Relaxed structures from a DFT study of these cases:
- an O vacancy with added NH near the interface of amorphous HfO2 on amorphous InGa3Zn2O8
- an O vacancy near the interface of amorphous HfO2 on amorphous InGa3Zn2O8

They can include metastable forms and reference structures, such as a clean host or a free molecule. Learned potentials proposed many of the starting structures, and made any amorphous part.

A periodic cell (Ga30HHf40In10NO159Zn20, charge +2), relaxed in r2SCAN:
261
Lattice="11 0 0 0 11 0 0 0 25.96" pbc="T T T"
Ga 0.885 4.869 0.177
O 0.649 1.348 0.365
Ga 1.833 9.38 0.54
O 4.3 10.99 0.639
O 4.531 5.755 0.696
O 0.564 8.062 0.801
O 10.291 5.854 0.93
O 3.468 8.469 0.898
Zn 4.776 1.893 0.972
In 9.759 2.442 1.09
O 7.714 9.967 1.312
Zn 7.298 0.856 1.724
O 1.848 5.511 1.674
O 7.193 5.877 1.692
Zn 7.089 7.978 1.785
In 9.803 9.816 1.834
O 1.048 10.371 1.933
Ga 1.417 1.294 2.127
O 6.226 2.622 2.123
Zn 5.726 4.582 2.053
Ga 4.515 9.776 2.087
O 3.17 2.027 2.171
Ga 0.521 6.781 2.262
O 9.052 7.791 2.33
O 0.602 3.028 2.389
In 3.485 6.768 2.45
O 9.353 0.86 2.469
O 8.899 3.721 2.54
Ga 8.905 5.606 2.513
Zn 2.645 3.842 2.693
O 5.242 8.069 2.868
O 5.789 0.05 2.986
O 1.725 7.853 3.161
O 4.264 4.897 3.362
O 10.597 5.794 3.549
O 3.356 10.17 3.469
Zn 7.546 2.876 3.608
Zn 4.072 1.014 3.694
Ga 1.523 9.661 3.736
Ga 0.185 4.071 3.891
O 10.332 9.632 4.003
O 1.19 0.745 4.073
O 8.164 6.039 4.27
In 10.098 0.793 4.504
In 9.077 7.928 4.485
Ga 6.752 10.611 4.473
O 1.922 4.27 4.567
Ga 5.47 7.827 4.728
O 7.111 8.847 4.699
O 8.031 0.929 4.945
O 3.505 6.88 4.876
O 10.264 2.953 5.032
O 6.637 3.516 5.127
Ga 3.502 5.026 5.161
O 3.711 1.973 5.262
Ga 7.242 5.162 5.551
O 1.659 9.315 5.612
O 5.905 6.388 5.762
O 5.886 0.177 6.003
In 1.94 1.225 6.016
Ga 2.787 8.005 6.122
Zn 5.098 2.858 6.186
O 4.599 8.64 6.392
O 9.766 7.866 6.451
O 10.84 0.318 6.57
Zn 0.011 9.316 6.639
Ga 7.462 1.059 6.763
Ga 10.479 3.358 6.803
O 4.083 4.491 6.867
Ga 4.776 10.326 7.158
O 1.105 2.641 7.327
O 8.006 5.132 7.252
O 10.581 5.104 7.296
O 3.085 0.025 7.419
Zn 5.676 7.18 7.469
O 6.31 2.244 7.61
O 9.119 2.278 7.573
Ga 9.16 6.569 7.606
O 2.103 7.361 7.715
O 8.325 10.722 7.793
Ga 9.939 0.597 8.219
Zn 1.001 5.834 8.218
O 7.443 7.573 8.248
O 0.408 9.777 8.649
In 7.73 3.547 8.65
O 5.801 10.304 8.689
Ga 4.272 4.639 8.766
Ga 7.483 9.346 8.841
Ga 2.197 10.329 8.876
Zn 1.783 2.629 9.044
O 4.599 6.656 9.015
O 10.268 6.853 9.195
Zn 5.486 1.485 9.261
O 3.804 2.874 9.299
O 6.072 4.6 9.479
Ga 2.874 7.38 9.454
O 2.45 5.418 9.618
O 3.446 9.166 9.577
O 1.918 0.755 9.958
Ga 10.729 8.637 9.978
O 9.923 1.007 10.06
O 7.159 2.075 10.129
O 8.955 9.277 10.082
In 6.404 6.517 10.266
O 8.924 4.11 10.451
Ga 9.649 5.809 10.649
O 1.361 7.787 10.628
O 6.448 8.695 10.558
Ga 4.89 9.773 10.671
O 1.192 3.121 10.818
O 4.871 0.599 10.882
Ga 8.309 0.976 11.011
Zn 0.489 0.364 11.164
In 3.294 1.909 11.231
O 8.268 6.811 11.201
Ga 1.947 4.809 11.347
Zn 7.251 3.651 11.574
O 0.053 5.253 11.694
Ga 8.028 8.729 11.665
O 10.999 9.551 11.83
In 10.328 3.093 12.042
O 3.423 3.8 12.175
O 5.649 6.041 12.233
O 7.958 10.648 12.241
O 4.495 9.021 12.339
H 5.128 4.211 12.405
O 8.2 2.161 12.532
Ga 1.083 8.055 12.481
N 6.011 4.668 12.686
O 2.672 0.712 12.794
O 10.864 1.197 12.849
O 2.118 6.193 12.846
Zn 5.796 7.803 13.199
Zn 9.955 10.335 13.332
O 10.576 7.387 13.389
O 7.654 8.249 13.393
Zn 3.504 10.079 13.526
O 1.131 3.458 13.646
O 9.622 4.222 13.748
Hf 0.176 5.51 13.831
Ga 2.885 3.889 13.965
O 2.074 8.607 14.011
Hf 7.354 0.923 14.051
Hf 1.435 1.286 14.255
O 5.698 2.148 14.641
O 4.1 5.112 14.637
Zn 8.886 7.407 14.589
Hf 3.148 6.947 14.672
O 8.698 10.701 14.836
O 4.915 7.861 14.933
O 0.26 10.635 14.938
Hf 5.786 4.13 14.998
O 5.926 10.644 15.076
O 8.409 2.208 15.334
O 2.973 2.547 15.309
O 1.62 5.632 15.317
O 2.893 10.879 15.307
O 7.345 5.208 15.489
O 10.043 5.985 15.572
Hf 9.081 4.144 15.785
O 0.457 1.911 15.946
Hf 4.59 0.865 16.123
Hf 9.781 0.839 16.158
O 7.907 7.897 16.201
Hf 1.412 9.44 16.151
Hf 6.112 8.921 16.339
O 2.591 7.711 16.527
O 10.885 8.125 16.718
O 5.462 4.053 16.975
O 10.906 4.093 16.957
Hf 0.627 6.216 17.041
Hf 1.77 2.994 17.148
O 4.646 9.914 17.384
O 10.033 10.413 17.545
O 5.957 1.269 17.553
O 5.437 7.357 17.574
O 8.395 4.362 17.668
O 3.461 1.895 17.781
Hf 6.818 5.738 17.778
Hf 9.031 8.552 17.792
O 2.024 10.16 17.834
O 9.453 1.873 17.909
O 7.331 9.755 17.906
O 2.116 4.848 17.966
Hf 3.61 8.171 18.371
O 1.016 1.866 18.628
Hf 5.28 2.929 18.739
O 8.18 6.907 18.72
O 10.705 5.797 18.836
Hf 10.025 3.694 18.884
O 1.622 7.581 18.947
Hf 6.498 0.121 19.279
Hf 2.686 0.54 19.294
Hf 10.124 0.498 19.28
O 6.025 4.871 19.358
O 3.792 6.516 19.607
O 10.093 8.462 19.551
O 6.934 2.191 19.748
O 4.655 0.993 19.905
Hf 1.771 5.688 19.888
O 3.384 9.505 19.967
O 8.406 10.884 20.127
O 8.81 4.561 20.205
O 0.818 10.812 20.17
O 0.693 3.985 20.298
O 4.204 3.483 20.381
Hf 9.444 6.516 20.445
O 9.862 2.15 20.479
Hf 0.897 8.8 20.514
O 6.181 9.839 20.904
O 2.386 1.661 21.083
Hf 4.733 5.382 21.127
O 0.397 6.812 21.24
Hf 7.634 3.296 21.316
O 8.074 7.724 21.319
Hf 0.586 2.374 21.521
O 2.659 5.621 21.7
Hf 4.394 9.091 21.823
Hf 8.124 9.664 21.821
O 6.63 4.936 21.934
O 10.293 9.51 21.918
Hf 4.217 2.068 21.992
O 5.311 7.228 21.959
O 2.315 8.462 22.045
O 9.124 5.702 22.426
O 4.231 0.005 22.477
O 6.241 2.163 22.47
O 4.249 4.014 22.865
Hf 7.244 6.698 22.931
O 8.707 2.846 22.957
O 0.487 3.525 23.121
Hf 1.657 6.795 23.055
O 0.45 0.973 23.199
O 7.22 8.732 23.479
O 8.698 10.787 23.486
Hf 10.697 10.191 23.743
Hf 9.652 4.429 23.898
O 0.36 8.235 23.933
O 3.182 1.747 23.985
O 4.292 8.95 23.972
Hf 7.116 2.215 24.408
O 5.812 5.996 24.431
O 3.124 6.391 24.366
O 0.337 5.819 24.488
Hf 3.942 10.889 24.529
O 6.082 0.324 24.656
Hf 1.281 2.206 24.654
O 8.522 6.559 24.692
Hf 4.157 4.505 24.769
O 1.933 10.317 24.931
O 8.029 3.947 25.073
Hf 7.516 9.984 25.152
Hf 4.648 7.489 25.338
O 5.424 3.014 25.378
O 2.345 3.85 25.45
Hf 10.223 7.385 25.378
O 10.686 3.515 25.52
O 9.628 9.431 25.493
Zn 7.21 5.522 25.793
O 8.211 1.283 25.877
O 6.309 8.402 25.949

A periodic cell (Ga30HHf40In10NO159Zn20, charge +2), relaxed in r2SCAN:
261
Lattice="11 0 0 0 11 0 0 0 25.96" pbc="T T T"
Ga 0.862 4.86 0.182
O 0.633 1.349 0.39
Ga 1.805 9.387 0.553
O 4.507 5.74 0.712
O 4.281 10.986 0.655
O 0.475 8.122 0.845
O 10.276 5.859 0.937
O 3.433 8.459 0.907
Zn 4.766 1.885 0.985
In 9.742 2.438 1.095
O 7.702 9.96 1.307
Zn 7.289 0.848 1.715
O 1.822 5.524 1.674
O 7.172 5.861 1.699
Zn 7.065 7.971 1.776
In 9.79 9.796 1.823
Zn 5.698 4.573 2.045
O 1.051 10.39 1.956
Ga 1.404 1.303 2.143
O 6.215 2.62 2.131
Ga 4.493 9.774 2.098
O 3.159 2.027 2.191
Ga 0.494 6.787 2.267
O 0.592 3.04 2.4
O 9.002 7.773 2.358
O 9.341 0.85 2.464
Ga 8.877 5.612 2.536
In 3.46 6.767 2.45
O 8.892 3.725 2.552
Zn 2.613 3.845 2.695
O 5.227 8.066 2.861
O 5.77 0.05 2.987
O 1.699 7.858 3.167
O 4.24 4.886 3.365
O 3.347 10.159 3.499
Zn 7.529 2.885 3.608
O 10.573 5.802 3.559
Zn 4.045 1.009 3.717
Ga 1.501 9.67 3.739
Ga 0.15 4.075 3.9
O 10.302 9.633 4
O 1.167 0.757 4.1
O 8.151 6.015 4.321
In 10.074 0.783 4.499
In 9.046 7.928 4.497
Ga 6.731 10.619 4.474
O 1.889 4.278 4.581
Ga 5.457 7.824 4.715
O 7.083 8.856 4.722
O 8.014 0.931 4.942
O 3.485 6.882 4.853
O 10.228 2.937 5.026
Ga 3.478 5.029 5.149
O 6.635 3.489 5.158
O 3.671 1.989 5.276
Ga 7.206 5.145 5.594
O 1.611 9.333 5.612
O 5.87 6.384 5.758
O 5.849 0.229 5.985
In 1.888 1.28 6.037
Ga 2.761 8.031 6.067
Zn 5.07 2.86 6.189
O 4.568 8.652 6.358
O 9.716 7.894 6.465
O 10.801 0.343 6.627
Ga 7.432 1.12 6.746
Zn 10.973 9.337 6.658
Ga 10.383 3.374 6.793
O 4.07 4.509 6.858
Ga 4.74 10.341 7.109
O 10.481 5.152 7.152
O 1.032 2.713 7.331
O 7.888 5.127 7.343
O 3.057 0.044 7.416
Zn 5.637 7.199 7.455
O 6.274 2.267 7.644
O 9.025 2.302 7.572
Ga 9.073 6.58 7.59
O 2.086 7.376 7.661
O 8.257 10.757 7.796
Zn 0.933 5.883 8.008
Ga 9.846 0.651 8.239
O 7.404 7.585 8.216
O 0.417 9.7 8.649
O 5.742 10.25 8.648
Ga 4.204 4.637 8.746
In 7.657 3.545 8.779
Ga 7.455 9.35 8.812
Ga 2.16 10.345 8.866
Zn 1.767 2.689 9.022
O 4.566 6.655 9.008
O 10.261 6.828 9.145
Zn 5.359 1.44 9.181
O 3.766 2.87 9.245
Ga 2.821 7.379 9.406
O 2.368 5.439 9.488
O 3.36 9.151 9.609
O 5.942 4.572 9.662
O 1.768 0.796 9.879
Ga 10.709 8.574 9.94
O 8.956 9.237 10.038
O 9.751 1.038 10.087
O 9.124 4.02 10.248
O 6.898 2.142 10.26
In 6.33 6.548 10.309
O 6.46 8.71 10.525
Ga 9.598 5.756 10.557
Ga 4.867 9.734 10.636
O 1.321 7.69 10.702
O 4.739 0.538 10.769
O 1.382 3.166 10.877
Zn 0.381 0.421 11.138
Ga 8.127 1.067 11.078
O 8.236 6.762 11.141
In 3.19 1.828 11.216
Ga 1.732 4.956 11.176
Zn 6.028 3.509 11.525
Ga 8.054 8.753 11.627
O 10.952 5.241 11.703
O 10.93 9.589 11.806
In 10.08 3.099 12.028
O 7.896 10.647 12.238
O 4.15 3.305 12.304
O 5.636 6.113 12.323
O 4.575 9.032 12.338
Ga 1.018 8.219 12.487
O 8.118 2.171 12.609
O 2.514 0.506 12.688
O 10.845 1.29 12.832
N 6.427 4.96 12.834
H 7.392 5.289 12.784
O 2.322 5.719 12.797
Zn 5.898 7.905 13.243
O 7.791 8.204 13.345
Zn 9.983 10.436 13.334
O 10.715 7.31 13.411
Zn 3.56 10.06 13.521
O 1.323 3.415 13.616
Ga 3.095 3.965 13.667
O 9.727 4.162 13.821
Hf 0.297 5.416 13.846
O 2.179 8.498 13.91
Hf 7.411 0.913 14.115
Hf 1.524 1.364 14.199
O 4.204 5.125 14.635
Zn 9.014 7.406 14.592
O 5.801 2.168 14.66
Hf 3.277 6.954 14.713
O 0.379 10.637 14.88
O 8.783 10.678 14.852
Hf 5.87 4.155 14.988
O 5.007 7.917 14.963
O 3.107 2.543 15.227
O 5.958 10.653 15.181
O 1.702 5.711 15.33
O 3.042 10.855 15.285
O 8.498 2.179 15.382
O 7.428 5.194 15.591
O 10.116 5.954 15.58
Hf 9.152 4.115 15.847
O 0.556 1.897 15.926
Hf 4.617 1.064 16.013
Hf 9.894 0.812 16.165
O 7.978 7.922 16.152
Hf 1.497 9.469 16.156
Hf 6.201 8.917 16.434
O 2.757 7.791 16.524
O 10.995 8.103 16.676
O 5.522 4.011 16.97
O 10.978 4.073 16.961
Hf 1.867 3.024 17.09
Hf 0.686 6.197 17.059
O 5.951 1.244 17.524
O 5.52 7.239 17.543
O 10.201 10.367 17.518
O 3.518 1.908 17.729
O 8.475 4.278 17.731
Hf 9.146 8.511 17.747
Hf 6.882 5.661 17.805
O 2.136 10.219 17.793
O 9.532 1.798 17.927
O 4.93 9.755 17.854
O 7.52 9.767 17.863
O 2.181 4.86 17.961
Hf 3.709 8.098 18.428
O 1.13 1.965 18.608
Hf 5.307 2.886 18.747
O 8.265 6.872 18.682
Hf 10.12 3.628 18.909
O 10.76 5.755 18.853
O 1.671 7.539 18.916
Hf 6.388 10.986 19.193
Hf 10.04 0.382 19.313
Hf 2.664 0.581 19.268
O 6.098 4.789 19.398
O 10.154 8.465 19.53
O 3.849 6.465 19.635
O 6.915 2.113 19.746
O 4.614 0.968 19.897
Hf 1.797 5.649 19.903
O 3.249 9.437 20.033
O 0.809 10.807 20.116
O 8.319 10.828 20.122
O 0.731 3.958 20.35
O 8.898 4.512 20.255
O 4.202 3.459 20.385
Hf 9.479 6.501 20.449
O 9.905 2.073 20.462
Hf 0.996 8.795 20.489
O 6.117 9.763 20.877
O 2.378 1.622 21.118
Hf 4.748 5.339 21.172
O 0.43 6.812 21.221
Hf 7.611 3.27 21.27
O 8.073 7.699 21.303
Hf 0.586 2.321 21.545
O 2.673 5.62 21.721
Hf 8.077 9.639 21.805
Hf 4.364 9.065 21.85
O 10.268 9.53 21.886
Hf 4.214 2.039 21.993
O 6.65 4.916 21.958
O 5.295 7.198 21.985
O 2.29 8.455 22.116
O 6.234 2.147 22.47
O 9.153 5.738 22.46
O 4.235 10.986 22.493
O 8.71 2.828 22.908
O 4.248 3.99 22.876
Hf 7.239 6.691 22.94
O 0.496 3.498 23.136
Hf 1.634 6.776 23.068
O 0.431 0.955 23.222
O 7.165 8.724 23.463
O 8.655 10.772 23.471
Hf 10.651 10.172 23.718
Hf 9.664 4.385 23.858
O 0.325 8.222 23.932
O 3.175 1.735 23.998
O 4.269 8.937 23.994
Hf 7.106 2.21 24.395
O 5.791 5.979 24.446
O 3.1 6.371 24.383
O 0.316 5.808 24.499
Hf 3.929 10.878 24.544
O 6.067 0.323 24.674
Hf 1.276 2.184 24.675
O 8.466 6.622 24.722
Hf 4.143 4.487 24.78
O 8.018 3.957 25.018
O 1.923 10.321 24.95
Hf 7.489 9.962 25.142
Hf 4.624 7.47 25.346
O 5.42 3.007 25.389
Hf 10.193 7.374 25.377
O 10.666 3.507 25.523
O 2.331 3.834 25.472
O 9.59 9.427 25.474
Zn 7.207 5.508 25.796
O 8.202 1.302 25.878
O 6.275 8.4 25.956

A periodic cell (Ga30HHf40In10NO159Zn20), relaxed in r2SCAN:
261
Lattice="11 0 0 0 11 0 0 0 25.96" pbc="T T T"
O 6.312 8.378 0.01
Ga 0.886 4.836 0.2
O 0.629 1.312 0.36
Ga 1.827 9.336 0.55
O 4.525 5.734 0.74
O 4.29 10.982 0.657
O 0.582 8.007 0.801
O 3.47 8.452 0.911
Zn 4.771 1.883 0.984
O 10.285 5.819 0.951
In 9.723 2.441 1.078
O 7.699 9.952 1.339
Zn 7.283 0.85 1.723
O 1.844 5.497 1.69
O 7.187 5.864 1.71
Zn 7.092 7.964 1.792
In 9.789 9.818 1.829
O 1.036 10.35 1.924
Ga 1.398 1.29 2.11
O 6.222 2.617 2.142
Zn 5.717 4.571 2.083
Ga 4.511 9.771 2.091
O 3.155 2.02 2.166
Ga 0.515 6.765 2.273
O 9.056 7.776 2.33
O 0.585 3.031 2.362
O 9.34 0.866 2.464
Ga 8.899 5.607 2.532
In 3.474 6.766 2.462
O 8.894 3.721 2.552
Zn 2.639 3.832 2.693
O 5.239 8.078 2.859
O 5.77 0.059 2.981
O 1.709 7.856 3.16
O 4.244 4.897 3.373
O 3.345 10.166 3.469
Zn 7.554 2.866 3.632
O 10.591 5.793 3.563
Zn 4.052 1.011 3.7
Ga 1.504 9.67 3.719
Ga 0.161 4.061 3.87
O 1.172 0.767 4.043
O 10.302 9.65 3.98
O 8.168 6.055 4.286
In 10.083 0.805 4.495
In 9.063 7.952 4.485
Ga 6.748 10.661 4.469
O 1.894 4.257 4.553
Ga 5.458 7.892 4.711
O 7.109 8.897 4.686
O 8.017 0.993 4.925
O 3.471 6.901 4.863
O 10.223 2.972 5.018
O 6.598 3.565 5.1
Ga 3.456 5.051 5.147
O 3.684 1.991 5.251
Ga 7.208 5.197 5.555
O 1.617 9.345 5.577
O 5.896 6.453 5.726
O 5.866 0.263 5.966
In 1.895 1.283 5.996
Ga 2.753 8.044 6.091
Zn 5.059 2.91 6.177
O 4.565 8.715 6.319
O 9.73 7.918 6.45
O 10.817 0.348 6.535
Zn 0.012 9.334 6.664
Ga 7.46 1.133 6.761
Ga 10.407 3.421 6.787
O 4.066 4.547 6.818
Ga 4.724 10.405 7.096
O 1.031 2.688 7.286
O 7.932 5.194 7.274
O 10.509 5.173 7.262
O 3.017 0.052 7.374
Zn 5.631 7.254 7.415
O 6.304 2.33 7.578
O 9.074 2.326 7.569
Ga 9.092 6.636 7.611
O 2.002 7.478 7.67
O 8.315 10.77 7.766
Ga 9.938 0.632 8.199
Zn 0.898 5.927 8.223
O 7.392 7.666 8.215
O 0.358 9.862 8.643
O 5.772 10.412 8.591
In 7.668 3.619 8.701
Ga 4.184 4.703 8.74
Ga 7.425 9.439 8.835
O 4.509 6.707 8.883
Ga 2.169 10.389 8.877
Zn 1.714 2.717 8.998
O 3.725 2.91 9.102
Zn 5.503 1.531 9.18
O 10.175 6.937 9.197
Ga 2.812 7.443 9.404
O 5.973 4.669 9.487
O 2.324 5.516 9.537
O 3.431 9.223 9.538
O 1.916 0.823 9.955
O 9.936 1.019 10.032
Ga 10.68 8.73 10.001
O 7.189 2.068 10.112
O 8.9 9.392 10.129
In 6.323 6.645 10.163
O 8.827 4.2 10.46
O 6.38 8.833 10.467
O 1.316 7.888 10.572
O 4.793 0.725 10.736
Ga 9.539 5.899 10.675
Ga 4.834 9.906 10.657
O 1.119 3.206 10.753
Ga 8.319 0.915 10.978
In 3.3 2.092 11.114
Zn 0.496 0.474 11.167
O 8.143 6.907 11.175
Ga 1.824 4.928 11.344
O 3.475 4.121 11.644
Zn 7.402 3.514 11.684
O 10.971 5.38 11.667
Ga 7.894 8.845 11.678
O 0.043 9.634 11.827
O 5.2 6.6 11.911
In 10.384 3.103 12.086
O 7.567 10.728 12.181
O 4.439 9.35 12.358
O 8.54 2.026 12.485
Ga 4.809 4.967 12.52
Ga 1.125 8.097 12.474
H 5.526 2.747 12.763
O 2.062 6.385 12.778
O 3.034 1.143 12.931
O 0.195 1.26 12.929
N 6.023 3.614 12.992
Zn 5.657 8.057 13.166
O 1.195 3.761 13.381
O 10.578 7.475 13.409
O 7.561 8.292 13.377
Zn 10.359 10.442 13.455
Zn 3.428 10.307 13.576
O 9.563 4.293 13.694
Hf 0.17 5.557 13.842
O 2.115 8.675 14.029
Hf 7.406 0.84 14.069
Hf 1.801 2.068 14.158
O 4.251 5.281 14.308
Zn 8.974 7.634 14.506
Hf 3.133 6.929 14.641
O 8.849 10.7 14.7
O 4.896 7.912 14.942
O 5.699 1.843 14.959
O 0.269 10.486 15.149
Hf 5.254 3.792 15.228
O 6.17 10.458 15.228
O 8.546 2.147 15.297
O 1.603 5.726 15.296
O 3.035 10.866 15.398
O 3.167 2.926 15.493
O 6.999 4.914 15.587
O 10.005 5.914 15.595
Hf 8.847 4.171 15.654
O 0.699 1.888 15.845
Hf 9.962 0.825 16.093
O 8.026 7.86 16.152
Hf 1.552 9.414 16.151
Hf 4.738 0.547 16.3
Hf 6.191 8.71 16.354
O 2.688 7.65 16.572
O 10.964 8.067 16.784
O 10.987 4.018 16.965
Hf 0.616 6.135 17.024
Hf 1.886 2.974 17.199
O 5.29 3.96 17.218
O 4.746 9.741 17.462
O 9.945 10.38 17.548
O 8.43 4.288 17.644
O 5.476 7.167 17.587
O 6.056 1.143 17.728
Hf 6.781 5.545 17.85
Hf 9.092 8.468 17.809
O 3.523 1.751 17.86
O 9.568 1.831 17.872
O 2.117 10.083 17.898
O 2.162 4.844 17.988
O 7.345 9.566 18.021
Hf 3.659 8.063 18.397
O 1.07 1.76 18.657
O 8.19 6.797 18.707
Hf 10.064 3.638 18.819
Hf 5.286 2.759 18.877
O 10.743 5.748 18.867
O 1.685 7.539 19.038
Hf 10.175 0.454 19.25
Hf 2.704 0.457 19.341
Hf 6.574 10.984 19.357
O 6.122 4.691 19.514
O 3.851 6.402 19.641
O 10.111 8.38 19.59
O 6.987 2.07 19.864
Hf 1.797 5.631 19.902
O 4.682 0.914 20.02
O 3.471 9.414 20.015
O 8.852 4.488 20.2
O 0.829 10.72 20.193
O 8.477 10.797 20.168
O 0.741 3.916 20.291
O 4.164 3.412 20.449
Hf 9.45 6.444 20.43
O 9.883 2.09 20.47
Hf 0.907 8.725 20.549
O 6.229 9.769 21.013
O 2.38 1.576 21.148
Hf 4.744 5.301 21.183
Hf 7.656 3.278 21.318
O 0.4 6.741 21.285
O 8.093 7.662 21.347
Hf 0.588 2.333 21.513
O 2.672 5.575 21.736
Hf 4.419 9.03 21.851
Hf 8.184 9.6 21.861
Hf 4.216 1.993 22.031
O 6.632 4.882 22.029
O 5.325 7.167 22.004
O 10.322 9.445 21.977
O 2.323 8.412 22.093
O 9.125 5.63 22.43
O 6.232 2.133 22.518
O 4.229 10.941 22.523
O 4.24 3.962 22.914
Hf 7.261 6.647 22.948
O 8.704 2.804 22.982
O 0.481 3.486 23.129
Hf 1.66 6.744 23.071
O 0.453 0.935 23.224
O 7.272 8.675 23.531
O 8.724 10.747 23.526
Hf 10.725 10.152 23.783
Hf 9.653 4.386 23.908
O 3.183 1.696 24.031
O 0.367 8.188 23.974
O 4.299 8.901 24.012
Hf 7.109 2.181 24.412
O 3.131 6.349 24.4
O 0.34 5.776 24.514
O 5.821 5.952 24.48
Hf 3.936 10.837 24.554
O 6.08 0.284 24.678
Hf 1.276 2.179 24.656
O 8.538 6.476 24.706
Hf 4.155 4.473 24.797
O 1.921 10.266 24.942
O 8.054 3.88 25.129
Hf 7.524 9.959 25.17
O 5.431 2.989 25.405
Hf 10.22 7.34 25.397
Hf 4.66 7.445 25.363
O 10.696 3.486 25.532
O 2.348 3.812 25.484
O 9.637 9.393 25.538
Zn 7.221 5.458 25.819
O 8.207 1.234 25.889
